Relaxed structures: RuIrNi4Al2C

A uniaxial stress strained RuIrNi4Al2C along [110]. Positive strain is tensile. The atoms and the rest of the lattice relaxed, so that the only stress is the imposed one.

RuIrNi4Al2C (P4/mmm), relaxed in r2SCAN (VASP):
{"group": "P4/mmm", "cell": {"a": 3.733, "c": 15.028}, "sites": [["Al", "2h", 0.5, 0.5, 0.1139], ["Al", "2h", 0.5, 0.5, 0.3858], ["C", "2g", 0, 0, 0.2468], ["Ir", "2g", 0, 0, 0.3796], ["Ni", "2e", 0, 0.5, 0.5], ["Ni", "2f", 0, 0.5, 0], ["Ni", "4i", 0, 0.5, 0.2507], ["Ru", "2g", 0, 0, 0.1199]]}

RuIrNi4Al2C (P4/mmm), relaxed in PBEsol (VASP):
{"group": "P4/mmm", "cell": {"a": 3.729, "c": 14.909}, "sites": [["Al", "2h", 0.5, 0.5, 0.1151], ["Al", "2h", 0.5, 0.5, 0.3851], ["C", "2g", 0, 0, 0.2469], ["Ir", "2g", 0, 0, 0.3799], ["Ni", "2e", 0, 0.5, 0.5], ["Ni", "2f", 0, 0.5, 0], ["Ni", "4i", 0, 0.5, 0.2503], ["Ru", "2g", 0, 0, 0.1192]]}

RuIrNi4Al2C (P4/mmm), +1.2% uniaxial strain along [110], relaxed in r2SCAN (VASP):
{"group": "Cmmm", "cell": {"a": 5.266, "b": 5.342, "c": 14.933}, "sites": [["Al", "4l", 0, 0.5, 0.1141], ["Al", "4l", 0, 0.5, 0.3855], ["C", "4k", 0, 0, 0.2468], ["Ir", "4k", 0, 0, 0.3799], ["Ni", "4e", 0.25, 0.25, 0], ["Ni", "4f", 0.25, 0.25, 0.5], ["Ni", "8m", 0.25, 0.25, 0.2503], ["Ru", "4k", 0, 0, 0.1192]]}

RuIrNi4Al2C (P4/mmm), +1.2% uniaxial strain along [110], relaxed in PBEsol (VASP):
{"group": "Cmmm", "cell": {"a": 5.26, "b": 5.337, "c": 14.822}, "sites": [["Al", "4l", 0, 0.5, 0.1152], ["Al", "4l", 0, 0.5, 0.3848], ["C", "4k", 0, 0, 0.2469], ["Ir", "4k", 0, 0, 0.3803], ["Ni", "4e", 0.25, 0.25, 0], ["Ni", "4f", 0.25, 0.25, 0.5], ["Ni", "8m", 0.25, 0.25, 0.25], ["Ru", "4k", 0, 0, 0.1186]]}

RuIrNi4Al2C (P4/mmm), +2.4% uniaxial strain along [110], relaxed in r2SCAN (VASP):
{"group": "Cmmm", "cell": {"a": 5.259, "b": 5.406, "c": 14.82}, "sites": [["Al", "4l", 0, 0.5, 0.1143], ["Al", "4l", 0, 0.5, 0.3853], ["C", "4k", 0, 0, 0.2469], ["Ir", "4k", 0, 0, 0.3805], ["Ni", "4e", 0.25, 0.25, 0], ["Ni", "4f", 0.25, 0.25, 0.5], ["Ni", "8m", 0.25, 0.25, 0.2501], ["Ru", "4k", 0, 0, 0.1185]]}

RuIrNi4Al2C (P4/mmm), +2.4% uniaxial strain along [110], relaxed in PBEsol (VASP):
{"group": "Cmmm", "cell": {"a": 5.248, "b": 5.4, "c": 14.725}, "sites": [["Al", "4l", 0, 0.5, 0.1153], ["Al", "4l", 0, 0.5, 0.3845], ["C", "4k", 0, 0, 0.247], ["Ir", "4k", 0, 0, 0.3809], ["Ni", "4e", 0.25, 0.25, 0], ["Ni", "4f", 0.25, 0.25, 0.5], ["Ni", "8m", 0.25, 0.25, 0.2498], ["Ru", "4k", 0, 0, 0.118]]}

RuIrNi4Al2C (P4/mmm), +3.6% uniaxial strain along [110], relaxed in r2SCAN (VASP):
{"group": "Cmmm", "cell": {"a": 5.25, "b": 5.469, "c": 14.713}, "sites": [["Al", "4l", 0, 0.5, 0.1144], ["Al", "4l", 0, 0.5, 0.3851], ["C", "4k", 0, 0, 0.2471], ["Ir", "4k", 0, 0, 0.3812], ["Ni", "4e", 0.25, 0.25, 0], ["Ni", "4f", 0.25, 0.25, 0.5], ["Ni", "8m", 0.25, 0.25, 0.2501], ["Ru", "4k", 0, 0, 0.118]]}

RuIrNi4Al2C (P4/mmm), +3.6% uniaxial strain along [110], relaxed in PBEsol (VASP):
{"group": "Cmmm", "cell": {"a": 5.235, "b": 5.463, "c": 14.633}, "sites": [["Al", "4l", 0, 0.5, 0.1155], ["Al", "4l", 0, 0.5, 0.3844], ["C", "4k", 0, 0, 0.2471], ["Ir", "4k", 0, 0, 0.3815], ["Ni", "4e", 0.25, 0.25, 0], ["Ni", "4f", 0.25, 0.25, 0.5], ["Ni", "8m", 0.25, 0.25, 0.2498], ["Ru", "4k", 0, 0, 0.1175]]}

RuIrNi4Al2C (P4/mmm), +3.6% uniaxial strain along [110], other dimensions held, relaxed in r2SCAN (VASP):
{"group": "Cmmm", "cell": {"a": 5.279, "b": 5.469, "c": 15.027}, "sites": [["Al", "4l", 0, 0.5, 0.1134], ["Al", "4l", 0, 0.5, 0.3861], ["C", "4k", 0, 0, 0.2471], ["Ir", "4k", 0, 0, 0.3797], ["Ni", "4e", 0.25, 0.25, 0], ["Ni", "4f", 0.25, 0.25, 0.5], ["Ni", "8m", 0.25, 0.25, 0.2505], ["Ru", "4k", 0, 0, 0.1199]]}

RuIrNi4Al2C (P4/mmm), +3.6% uniaxial strain along [110], other dimensions held, relaxed in PBEsol (VASP):
{"group": "Cmmm", "cell": {"a": 5.274, "b": 5.463, "c": 14.911}, "sites": [["Al", "4l", 0, 0.5, 0.1146], ["Al", "4l", 0, 0.5, 0.3854], ["C", "4k", 0, 0, 0.2473], ["Ir", "4k", 0, 0, 0.3802], ["Ni", "4e", 0.25, 0.25, 0], ["Ni", "4f", 0.25, 0.25, 0.5], ["Ni", "8m", 0.25, 0.25, 0.2502], ["Ru", "4k", 0, 0, 0.1192]]}
